Relaxed structures: Cr(110) on Al-ended Ti2AlC(0001) (211 MAX structure)

The metal film is strained to fit the substrate, and the learned potential PET-MAD placed it. DFT then relaxed the substrate's upper half and the film's two nearest planes, with the rest of the film rigid.

The strained film alone (48 Cr atoms), relaxed in r2SCAN+rVV10:
48
Lattice="4.5741 -2.6409 0 7.6235 13.2043 0 0 0 30.3323" pbc="T T F"
Cr 3.364 0.245 19.213
Cr 1.077 1.566 19.213
Cr 5.397 2.006 19.213
Cr 3.11 3.326 19.213
Cr 7.43 3.766 19.213
Cr 5.143 5.087 19.213
Cr 7.176 6.847 19.213
Cr 4.889 8.168 19.213
Cr 9.209 8.608 19.213
Cr 6.922 9.928 19.213
Cr 11.242 10.368 19.213
Cr 8.955 11.689 19.213
Cr 3.491 -1.295 21.26
Cr 1.204 0.026 21.26
Cr 5.524 0.466 21.26
Cr 3.237 1.786 21.26
Cr 5.27 3.547 21.26
Cr 2.983 4.867 21.26
Cr 7.303 5.308 21.26
Cr 5.016 6.628 21.26
Cr 9.336 7.068 21.26
Cr 7.049 8.389 21.26
Cr 9.082 10.149 21.26
Cr 6.795 11.47 21.26
Cr 3.364 0.246 23.32
Cr 1.077 1.566 23.32
Cr 5.397 2.006 23.32
Cr 3.11 3.327 23.32
Cr 7.43 3.767 23.32
Cr 5.143 5.088 23.32
Cr 7.176 6.848 23.32
Cr 4.889 8.168 23.32
Cr 9.209 8.609 23.32
Cr 6.922 9.929 23.32
Cr 11.242 10.369 23.32
Cr 8.955 11.69 23.32
Cr 3.491 -1.295 25.403
Cr 1.204 0.026 25.403
Cr 5.524 0.466 25.403
Cr 3.237 1.786 25.403
Cr 5.27 3.547 25.403
Cr 2.983 4.867 25.403
Cr 7.303 5.308 25.403
Cr 5.016 6.628 25.403
Cr 9.336 7.068 25.403
Cr 7.049 8.389 25.403
Cr 9.082 10.149 25.403
Cr 6.795 11.47 25.403

The substrate's slab alone (20 Al, 20 C and 40 Ti atoms), relaxed in r2SCAN+rVV10:
80
Lattice="4.5741 -2.6409 0 7.6235 13.2043 0 0 0 30.3323" pbc="T T F"
Ti 1.524 -0.88 5.5
Ti 4.574 -0.88 5.5
Ti 3.049 1.761 5.5
Ti 6.098 1.761 5.5
Ti 4.574 4.401 5.5
Ti 7.623 4.401 5.5
Ti 6.098 7.042 5.5
Ti 9.148 7.042 5.5
Ti 7.623 9.683 5.5
Ti 10.672 9.683 5.5
C -0.001 0 6.618
C 3.049 0 6.618
C 1.524 2.641 6.618
C 4.574 2.641 6.618
C 3.049 5.281 6.618
C 6.098 5.281 6.618
C 4.574 7.922 6.618
C 7.623 7.922 6.618
C 6.098 10.563 6.618
C 9.148 10.563 6.618
Ti 3.049 -1.761 7.792
Ti 1.524 0.88 7.792
Ti 4.574 0.88 7.792
Ti 3.049 3.52 7.792
Ti 6.098 3.52 7.792
Ti 4.574 6.161 7.792
Ti 7.623 6.161 7.792
Ti 6.098 8.802 7.792
Ti 9.148 8.802 7.792
Ti 7.623 11.443 7.792
Al 1.525 -0.88 10.059
Al 4.574 -0.88 10.059
Al 3.049 1.761 10.059
Al 6.099 1.761 10.059
Al 4.574 4.401 10.059
Al 7.624 4.401 10.059
Al 6.099 7.042 10.059
Al 9.148 7.042 10.059
Al 7.624 9.683 10.059
Al 10.673 9.683 10.059
Ti 3.046 -1.759 12.333
Ti 1.524 0.88 12.334
Ti 4.571 0.881 12.334
Ti 3.047 3.521 12.333
Ti 6.097 3.522 12.332
Ti 4.571 6.164 12.333
Ti 7.623 6.161 12.335
Ti 6.096 8.803 12.334
Ti 9.147 8.802 12.334
Ti 7.622 11.444 12.333
C 4.571 -2.64 13.47
C 3.045 0.001 13.475
C 6.097 0 13.472
C 4.571 2.642 13.472
C 7.621 2.643 13.471
C 6.096 5.282 13.472
C 9.144 5.282 13.477
C 7.622 7.922 13.472
C 10.672 7.923 13.473
C 9.147 10.565 13.472
Ti 4.568 -0.881 14.63
Ti 3.049 1.761 14.643
Ti 6.097 1.762 14.63
Ti 4.571 4.403 14.632
Ti 7.616 4.401 14.644
Ti 6.094 7.041 14.631
Ti 9.149 7.044 14.643
Ti 7.624 9.683 14.63
Ti 10.672 9.685 14.635
Ti 9.142 12.325 14.641
Al 4.603 0.874 16.85
Al 3.03 -1.747 16.861
Al 1.494 0.92 16.856
Al 3.061 3.515 16.854
Al 6.091 3.528 16.86
Al 4.57 6.16 16.862
Al 7.618 6.205 16.864
Al 6.139 8.788 16.854
Al 9.163 8.794 16.856
Al 7.612 11.437 16.861
